Relaxed structures: amorphous Ni53Ti39Co8

A learned potential made each cell by melting and quenching, and DFT then relaxed it at 0 K.

A cell of the glass, with its volume free (8 Co, 53 Ni and 39 Ti atoms), relaxed in r2SCAN:
100
Lattice="10.832 0 0 0 10.832 0 0 0 10.832" pbc="T T T"
Co 6.232 2.297 0.033
Co 5.217 7.49 0.006
Ti 5.779 10.26 0.034
Ni 0.501 6.671 0.116
Ti 5.819 4.937 0.197
Ni 1.549 0.393 0.281
Ti 3.833 1.482 0.351
Ti 9.449 8.215 0.423
Ti 10.571 2.249 0.618
Ni 8.036 3.873 0.729
Ni 3.798 3.899 0.758
Ni 7.769 9.771 1.061
Ti 1.433 8.957 1.224
Ni 10.19 10.531 1.197
Ti 7.992 1.336 1.345
Ni 1.865 2.713 1.349
Ni 9.125 5.861 1.397
Ti 6.923 7.442 1.591
Ti 0.542 4.923 1.753
Ni 5.677 0.708 2.017
Co 3.517 10.502 1.954
Ni 4.66 5.872 2.139
Ti 4.23 8.255 2.093
Ni 2.187 6.673 2.312
Ni 10.684 7.477 2.428
Ti 5.898 3.122 2.517
Ni 7.109 5.301 2.747
Ti 1.537 0.757 2.837
Ni 3.749 2.003 2.761
Ti 8.955 3.536 2.947
Ni 9.754 1.177 3.082
Co 6.155 9.373 3.133
Ti 3.009 4.183 3.24
Ti 8.679 9.371 3.267
Ni 0.524 3.03 3.369
Ni 0.209 9.758 3.491
Co 7.299 0.776 3.704
Ni 2.627 9.093 3.685
Ti 9.201 6.263 3.869
Ni 0.795 5.369 4.129
Ti 4.392 0.066 4.309
Ni 5.294 4.8 4.296
Ni 3.471 6.499 4.287
Ti 5.988 7.107 4.335
Ti 1.124 7.626 4.621
Ni 5.043 2.467 4.756
Ni 2.536 1.988 4.854
Co 9.776 4.005 5.11
Ni 9.217 10.801 5.128
Ni 0.14 1.46 5.165
Ti 7.803 2.311 5.307
Ni 7.525 4.992 5.272
Ni 8.09 7.515 5.535
Ni 10.158 8.665 5.515
Ti 6.771 9.719 5.549
Ti 1.77 10.461 5.658
Ni 3.515 4.122 5.754
Ti 1.092 3.696 5.937
Ti 3.717 8.336 5.872
Ni 5.986 1.025 6.3
Ni 2.061 6.053 6.25
Ni 4.743 6.056 6.401
Ti 10.231 5.969 6.649
Ti 5.824 3.959 6.806
Co 4.214 10.26 6.856
Ti 3.766 1.822 6.988
Ni 6.108 7.946 7.037
Co 8.19 0.33 7.153
Ni 10.701 10.5 7.245
Ni 1.397 1.638 7.253
Ti 9.75 1.968 7.335
Ni 8.63 3.996 7.314
Ti 1.046 8.213 7.505
Ti 8.878 8.839 7.464
Ti 7.565 6.124 7.609
Ni 3.23 6.797 8.116
Ti 2.986 4.429 8.2
Ni 6.361 10.159 8.212
Ni 0.416 3.549 8.429
Ti 6.703 1.785 8.462
Ni 1.025 5.943 8.619
Ti 2.178 10.604 8.735
Ni 5.407 5.999 8.819
Ti 4.392 8.646 8.762
Ni 9.743 7.26 8.966
Ni 4.5 0.635 9.068
Ni 7.08 4.122 9.134
Ni 4.732 3.249 9.179
Ni 0.106 1.193 9.31
Ni 2.39 2.287 9.412
Ti 7.108 8.292 9.479
Ti 8.782 0.016 9.641
Ni 8.77 2.491 9.705
Ti 9.698 4.907 9.729
Ni 1.916 8.053 9.652
Ni 10.825 9.546 9.655
Ni 7.726 6.245 10.294
Ni 1.489 4.31 10.426
Ni 3.424 9.564 10.684
Ti 3.084 6.184 10.8

A cell of the glass, with its volume free (8 Co, 53 Ni and 39 Ti atoms), relaxed in r2SCAN:
100
Lattice="10.8373 0 0 0 10.8373 0 0 0 10.8373" pbc="T T T"
Ni 4.815 8.272 0.028
Ni 10.019 0.497 0.052
Co 3.43 10.214 0.118
Ni 0.755 3.252 0.25
Ti 5.311 4.166 0.323
Ni 6.382 6.448 0.387
Ti 1.866 1.134 0.515
Ni 3.911 6.113 0.654
Ti 7.55 0.447 1.032
Ni 8.019 4.915 0.967
Ni 7.13 8.726 0.981
Ni 3.064 3.59 1.09
Ti 4.548 1.475 1.181
Ti 1.528 6.407 1.467
Ti 9.351 7.065 1.472
Ni 5.204 10.026 1.72
Ti 10.131 2.077 1.934
Ni 10.239 4.58 1.997
Co 0.451 8.292 2.149
Ni 0.439 10.652 2.122
Ni 9.124 9.749 2.17
Ti 7.373 3.097 2.292
Ti 4.968 7.562 2.407
Ti 2.704 9.822 2.468
Ni 5.006 3.524 2.708
Ni 7.391 7.046 2.789
Ni 1.77 1.713 2.854
Ni 3.716 5.497 2.929
Ni 6.017 1.151 3.044
Ti 1.72 4.07 3.002
Ni 8.355 1.079 3.377
Ti 6.893 9.543 3.394
Ni 2.438 7.501 3.512
Ni 0.147 6.146 3.754
Ti 8.721 5.176 3.923
Ni 6.062 5.448 3.929
Ti 9.625 8.215 4.049
Ni 4.42 10.407 4.019
Ni 10.572 3.152 4.065
Ti 4.015 1.982 4.158
Ni 1.027 9.284 4.323
Ti 10.529 0.47 4.373
Ni 2.232 0.462 4.84
Ni 6.465 3.121 4.795
Co 4.2 4.285 4.929
Ni 2.175 5.443 4.963
Co 8.438 10.13 4.957
Ti 4.203 6.88 5.136
Ni 2.032 2.964 5.175
Ti 7.156 7.289 5.294
Ti 8.732 2.459 5.441
Ti 6.605 0.609 5.544
Ni 5.628 9.235 5.557
Ti 1.117 7.439 5.9
Co 3.042 8.986 5.865
Ni 9.496 6.647 5.988
Ti 0.053 4.612 6.075
Ni 0.186 2.065 6.333
Ni 10.129 9.168 6.28
Ni 8.075 4.6 6.368
Ti 3.954 0.206 6.525
Ni 4.703 2.528 6.577
Ti 5.751 5.002 6.588
Ti 1.108 10.557 6.794
Ni 9.177 0.54 6.966
Ni 7.791 9.096 6.995
Ti 2.946 4.402 7.155
Ni 5.502 7.738 7.246
Ni 2.392 1.911 7.36
Co 3.154 6.863 7.403
Ti 6.806 2.38 7.701
Co 7.553 6.634 7.682
Ni 5.942 10.302 7.8
Ni 9.173 2.956 7.952
Ni 9.571 5.35 8.118
Co 0.984 6.211 8.061
Ni 1.446 8.561 8.14
Ti 9.658 7.892 8.267
Ni 0.714 3.804 8.385
Ti 3.865 9.071 8.607
Ni 4.891 3.758 8.755
Ni 10.528 10.104 8.797
Ti 0.2 1.575 8.885
Ni 2.178 0.068 8.965
Ti 8.147 0.1 9.045
Ti 4.423 1.184 9.103
Ti 4.831 6.274 9.095
Ti 7.348 4.792 9.167
Ti 6.851 8.31 9.369
Ni 2.632 2.677 9.6
Ti 2.344 5.002 9.902
Ni 2.633 7.446 9.96
Ni 8.566 6.725 10.08
Ni 6.414 2.12 10.24
Ni 0.205 7.223 10.273
Ni 5.83 10.422 10.283
Ti 8.732 2.666 10.398
Ti 10.236 4.982 10.396
Ni 9.214 9.081 10.596
Ti 1.103 9.366 10.738

A cell of the glass, with its volume free (8 Co, 53 Ni and 39 Ti atoms), relaxed in r2SCAN:
100
Lattice="10.8366 0 0 0 10.8366 0 0 0 10.8366" pbc="T T T"
Ti 7.401 0.985 0.308
Ti 10.582 2.001 0.259
Ti 0.907 5.682 0.341
Ti 10.17 8.234 0.649
Ti 4.214 2.25 0.841
Ni 1.86 8.472 0.912
Ni 3.062 10.778 0.919
Co 8.602 2.949 1.306
Ni 4.854 4.712 1.253
Ni 5.66 6.928 1.258
Ni 8.012 7.425 1.254
Ni 9.491 10.559 1.296
Ti 4.239 8.851 1.416
Ni 1.771 1.793 1.47
Ni 2.497 4.173 1.472
Co 7.278 5.074 1.462
Ni 2.932 6.536 1.632
Ni 6.266 2.806 1.907
Ni 0.11 3.85 1.957
Ti 7.257 9.521 1.956
Ni 5.424 0.324 2.188
Ti 0.85 10.297 2.385
Ti 9.553 5.784 2.484
Ni 0.608 7.469 2.617
Ni 10.28 1.571 2.679
Ni 7.814 1.02 2.807
Ni 3.957 3.406 3.171
Ni 9.299 8.461 3.169
Ni 2.755 8.288 3.334
Ti 4.403 6.354 3.376
Ti 3.309 0.088 3.55
Ti 1.629 5.526 3.496
Ti 7.061 7.125 3.519
Ti 8.331 3.323 3.62
Ni 6.127 4.562 3.551
Ni 5.109 8.993 3.579
Ti 1.528 2.67 3.723
Ti 5.676 1.891 4.065
Ti 9.443 10.617 4.31
Ni 10.594 4.317 4.445
Ni 7.162 9.793 4.365
Ni 1.026 0.46 4.745
Ni 10.368 6.662 4.767
Ni 8.114 5.533 4.941
Co 9.946 2.059 4.986
Ti 1.011 8.678 4.959
Ni 3.31 1.918 5.254
Ni 3.051 6.672 5.347
Co 7.697 1.507 5.351
Ti 3.963 4.208 5.421
Ni 5.668 5.92 5.416
Co 3.396 9.176 5.48
Ni 5.157 10.769 5.472
Ti 8.74 8.132 5.745
Ni 6.604 3.674 5.756
Ti 5.506 8.238 5.893
Ni 0.985 2.813 6.322
Ti 9.089 3.759 6.408
Co 10.301 9.829 6.422
Ti 1.143 5.314 6.459
Ti 2.426 0.276 6.723
Ti 7.528 10.469 6.727
Ti 5.24 1.812 6.95
Ni 9.33 6.141 7.059
Ni 0.408 7.608 7.088
Ti 9.916 1.118 7.21
Ni 3.909 5.624 7.428
Ti 6.877 6.071 7.379
Ti 2.788 7.935 7.524
Ni 7.472 2.297 7.654
Ti 2.848 3.252 7.914
Ni 5.579 3.978 7.968
Ni 7.277 8.451 8.035
Ti 4.941 10.041 8.061
Ni 1.168 9.803 8.178
Ni 5.019 7.575 8.321
Ti 9.663 8.747 8.503
Ni 8.242 4.508 8.599
Ni 0.947 1.492 8.712
Ti 10.781 3.809 8.738
Co 7.15 0.197 8.903
Ni 1.941 5.391 8.881
Ni 10.431 6.245 9.117
Co 5.336 1.851 9.325
Ti 3.178 0.959 9.474
Ni 8.836 2.389 9.535
Ni 9.664 0.155 9.57
Ni 1.234 7.777 9.558
Ni 5.9 5.777 9.773
Ni 3.309 9.167 9.75
Ni 4.046 4.046 9.864
Ti 8.221 6.496 9.955
Ti 3.636 6.56 10.215
Ti 6.059 8.427 10.223
Ni 1.789 3.23 10.258
Ti 6.703 3.573 10.308
Ni 8.199 9.308 10.382
Ti 0.977 10.319 10.426
Ni 5.251 10.618 10.627
Ni 9.501 4.568 10.806

A cell of the glass, with its volume free (8 Co, 53 Ni and 39 Ti atoms), relaxed in r2SCAN:
100
Lattice="10.8421 0 0 0 10.8421 0 0 0 10.8421" pbc="T T T"
Ti 9.912 9.414 0.08
Ni 3.574 9.516 0.221
Ni 2.849 1.169 0.29
Ti 0.371 1.414 0.331
Co 1.453 7.868 0.303
Ni 0.085 3.797 0.452
Ti 4.369 3.222 0.607
Ti 10.319 6.507 0.65
Ti 2.203 5.452 0.838
Co 5.744 8.261 0.861
Ni 8.673 2.171 1.083
Ni 9.111 4.708 1.625
Ni 7.242 6.334 1.56
Ni 8.253 8.447 1.578
Ti 1.702 9.844 1.715
Ti 7.456 10.669 1.703
Ni 2.071 3.159 1.793
Ti 6.917 3.909 1.827
Ti 4.821 5.906 1.984
Ni 9.962 0.161 2.133
Ni 5.991 1.672 2.085
Ni 3.586 8.013 2.155
Ni 4.879 10.097 2.201
Ni 10.476 8.577 2.417
Co 0.443 5.018 2.608
Ti 3.663 1.229 2.659
Ni 1.285 1.055 2.806
Ti 10.344 2.786 2.769
Ni 4.529 3.599 2.979
Ti 1.471 7.198 3.131
Ti 8.98 6.604 3.246
Ti 6.172 8.166 3.258
Ni 8.24 1.475 3.481
Ni 2.767 5.181 3.48
Ni 8.494 4.13 3.863
Ni 6.467 5.55 4.012
Ti 8.749 9.735 4.077
Ti 3.581 9.405 4.308
Ti 6.542 2.85 4.406
Ti 1.9 3.039 4.445
Ti 0.691 9.828 4.387
Ti 6.114 0.09 4.451
Ni 10.402 1.027 4.542
Ni 4.171 6.976 4.561
Ni 4.271 1.991 4.836
Ti 0.283 5.328 4.94
Ni 2.208 0.715 5.03
Ni 10.302 7.723 5.01
Ni 7.675 7.683 5.093
Ti 4.409 4.408 5.312
Ni 9.991 3.251 5.388
Co 5.706 8.893 5.533
Ni 8.784 5.709 5.662
Ni 2.47 5.638 5.975
Ti 1.741 7.896 6.003
Ti 8.42 1.282 6.132
Ni 4.321 0.035 6.274
Ni 7.254 4.059 6.281
Ni 7.737 9.828 6.304
Ti 6.026 6.304 6.381
Ni 10.176 9.992 6.452
Ni 5.827 2.105 6.68
Ti 0.395 1.528 6.784
Ti 3.194 2.071 7.022
Co 2.007 10.157 7.004
Ti 8.975 7.674 7.087
Co 1.199 3.861 7.161
Ni 0.215 6.341 7.192
Ti 4.201 8.516 7.212
Ti 9.541 4.3 7.495
Ni 3.656 4.43 7.689
Ni 6.709 8.193 7.746
Ti 6.22 10.833 7.927
Ni 7.817 2.555 8.192
Ni 7.651 5.749 8.27
Ti 5.899 3.959 8.441
Ti 0.418 8.741 8.411
Ti 2.291 6.208 8.601
Ni 8.729 9.515 8.566
Ni 5.166 6.482 8.666
Ni 10.527 0.213 8.799
Ni 1.784 1.29 8.838
Ni 3.711 10.736 8.764
Ni 2.713 8.528 9.007
Ni 10.428 2.674 9.054
Ni 4.298 2.231 9.22
Ni 0.208 5.123 9.329
Ni 9.726 7.046 9.258
Ni 5.21 8.905 9.447
Ti 2.018 3.458 9.645
Ti 8.477 0.966 9.825
Co 3.944 4.902 10.027
Ti 7.456 7.391 10.118
Ti 8.549 4.191 10.186
Ni 1.46 10.198 10.151
Co 7.223 9.812 10.351
Ni 6.593 2.507 10.462
Ni 6.231 5.173 10.575
Ti 5.281 0.361 10.731
Ni 3.853 7.147 10.669

A cell of the glass, with its volume free (8 Co, 53 Ni and 39 Ti atoms), relaxed in r2SCAN:
100
Lattice="10.8231 0 0 0 10.8231 0 0 0 10.8231" pbc="T T T"
Ni 3.121 7.243 0.116
Co 7.153 8.556 0.183
Ni 8.631 1.657 0.398
Ti 10.715 3.028 0.746
Ti 0.803 7.183 0.815
Ni 5.403 6.917 0.915
Ni 9.981 5.295 1.006
Ti 4.59 9.081 1.019
Ni 2.077 9.404 1.017
Ni 7.697 6.192 1.259
Ni 9.381 8.176 1.322
Ni 2.357 2.927 1.439
Ni 3.493 5.061 1.496
Ni 5.073 3.213 1.786
Ti 7.908 3.914 1.799
Ni 8.137 10.328 1.79
Ti 3.775 0.721 2.122
Ti 10.58 10.186 2.092
Ti 6.757 1.552 2.172
Ni 1.228 5.129 2.308
Ni 1.386 0.882 2.47
Ni 9.486 1.784 2.628
Ti 2.97 7.188 2.625
Ti 5.502 5.436 2.742
Ti 7.113 8.06 2.704
Ni 5.872 10.341 2.773
Ni 0.709 8.116 3.08
Ti 9.596 6.568 3.162
Ni 9.949 4.214 3.275
Ni 2.695 9.704 3.287
Co 4.806 8.271 3.351
Ti 1.055 2.887 3.642
Ti 3.88 3.084 3.819
Ni 7.553 5.586 3.839
Ni 9.214 8.98 3.766
Ni 6.268 3.435 4.063
Ni 3.299 5.331 4.182
Ti 8.382 0.34 4.263
Co 5.805 1.145 4.628
Ni 2.599 1.033 4.655
Co 10.669 1.117 4.685
Ti 0.991 5.665 4.695
Ti 8.484 3.081 4.794
Ni 6.818 9.38 4.774
Ti 0.857 9.882 4.941
Co 2.59 7.839 5.024
Ti 5.132 6.837 5.076
Ti 4.348 9.897 5.105
Ni 10.519 7.671 5.32
Ni 9.346 5.405 5.502
Ni 10.803 3.523 5.695
Co 2.485 3.514 5.751
Ti 8.082 7.465 5.795
Ni 4.825 4.325 5.905
Ni 7.062 4.976 6.047
Ni 9.226 9.767 6.06
Ti 4.242 1.604 6.402
Ni 9.326 1.549 6.65
Ni 6.681 2.63 6.554
Ti 6.782 0.194 6.75
Ni 2.554 10.343 6.737
Ti 2.826 5.958 6.754
Ni 5.945 8.582 6.806
Ti 1.276 1.917 6.895
Ni 1.32 8.238 7.084
Ni 3.762 8.148 7.151
Ti 10.684 6.257 7.322
Ti 9.269 3.81 7.576
Ni 1.268 4.357 7.699
Ti 5.692 6.233 7.68
Ni 8.258 6.096 7.893
Ti 0.247 10.426 7.879
Ni 4.745 10.331 7.999
Ti 3.869 3.725 8.09
Ni 9.798 8.369 8.071
Ni 8.641 10.664 8.195
Ni 2.868 1.028 8.54
Ni 6.642 4.148 8.471
Ti 7.392 8.623 8.588
Co 5.319 1.745 8.687
Ti 7.777 1.972 8.888
Ni 3.688 6.281 8.93
Ni 10.219 1.74 9.092
Ti 2.624 9.078 9.148
Ni 1.188 6.914 9.196
Ni 5.077 8.298 9.447
Ni 1.52 2.792 9.516
Ni 10.604 4.744 9.51
Ni 6.834 6.446 9.808
Ti 9.273 6.875 10.025
Ni 8.351 4.231 10.216
Ni 0.271 9.053 10.162
Ti 2.172 4.871 10.298
Ti 6.319 10.816 10.335
Ti 9.14 10.256 10.382
Co 3.895 10.773 10.402
Ti 3.905 2.314 10.544
Ti 5.24 4.796 10.516
Ti 1.413 0.629 10.641
Ni 6.448 2.658 10.747

A cell of the glass, with its volume free (8 Co, 53 Ni and 39 Ti atoms), relaxed in r2SCAN:
100
Lattice="10.8287 0 0 0 10.8287 0 0 0 10.8287" pbc="T T T"
Ni 6.578 0.998 0.166
Ni 3.775 3.615 0.249
Ni 10.774 6.636 0.206
Ti 5.008 9.713 0.244
Ni 9.305 8.654 0.349
Ni 8.971 0.65 0.408
Ti 8.422 5.895 0.531
Ti 0.353 10.772 0.48
Ni 10.712 2.676 0.642
Ni 2.683 10.346 0.89
Co 7.268 9.77 1.193
Ti 3.938 5.684 1.418
Ni 0.787 8.62 1.43
Ti 5.543 2.829 1.591
Ni 5.345 7.592 1.608
Ni 6.456 5.055 1.688
Ni 2.004 3.843 1.908
Ni 1.67 6.371 1.859
Ti 10.602 4.81 2.006
Ti 2.821 1.564 2.117
Ni 7.71 7.609 2.11
Ni 5.243 0.407 2.222
Ni 8.787 3.278 2.193
Ti 7.703 1.049 2.445
Co 10.009 7.21 2.469
Ti 9.399 9.633 2.695
Ti 3.273 9.04 2.809
Ti 10.658 1.674 2.895
Ni 1.101 10.413 2.99
Co 8.405 5.456 3.159
Ti 6.312 9.254 3.33
Ni 4.077 4.303 3.411
Ni 6.883 3.453 3.503
Ni 3.488 6.764 3.476
Ni 1.173 7.766 3.669
Ti 6.008 6.282 3.783
Ni 4.345 2.047 3.981
Ni 1.792 2.888 4.022
Ni 10.339 3.825 4.218
Ti 1.74 5.271 4.173
Co 8.137 7.563 4.448
Ni 4.397 10.502 4.472
Ni 8.73 1.945 4.572
Ni 10.231 6.176 4.674
Ni 8.181 10.18 4.839
Ti 6.4 1.019 4.908
Ni 10.554 0.222 4.97
Ti 2.29 0.87 5.073
Ni 4.408 8.162 5.11
Co 1.968 9.515 5.099
Ti 10.268 8.563 5.188
Ti 5.654 3.756 5.394
Ti 8.412 4.458 5.429
Ni 4.13 5.662 5.503
Ti 2.094 7.436 6.044
Ti 0.188 2.462 6.092
Ti 2.956 3.421 6.067
Ti 6.576 8.507 6.1
Ni 6.548 5.999 6.202
Ni 4.549 1.633 6.517
Ni 8.767 6.746 6.664
Ti 3.811 9.92 6.76
Ti 8.916 0.715 6.888
Ti 10.759 5.351 6.976
Ni 6.663 10.705 7.037
Ni 6.949 2.511 7.119
Ni 8.715 9.12 7.19
Ti 0.794 10.212 7.231
Ni 2.508 5.371 7.276
Ni 0.055 7.971 7.461
Ni 9.327 3.165 7.639
Ti 4.565 6.893 7.57
Ni 2.156 1.407 7.661
Ni 5.094 4.424 7.657
Ni 1.097 3.602 8.241
Ti 7.7 4.793 8.215
Ni 6.919 7.269 8.336
Ni 2.632 8.186 8.378
Ni 5.204 9.263 8.544
Ti 5.449 0.947 8.718
Ti 3.525 3.074 8.847
Ni 1.058 6.364 8.906
Co 8.006 1.404 9.037
Ti 10.667 1.741 9.132
Ti 9.329 7.257 9.062
Ni 9.835 10.31 9.092
Ti 2.701 10.524 9.332
Ni 3.376 5.551 9.448
Ti 7.549 9.755 9.412
Ni 9.954 4.701 9.61
Co 5.957 3.04 9.709
Ni 0.632 8.728 9.734
Ni 4.709 7.52 9.971
Ti 5.739 5.337 10.096
Ni 1.951 1.937 10.48
Ti 1.455 4.612 10.549
Ti 8.293 3.081 10.646
Co 7.01 7.761 10.63
Ni 4.213 1.275 10.789
Ti 2.502 7.688 10.824
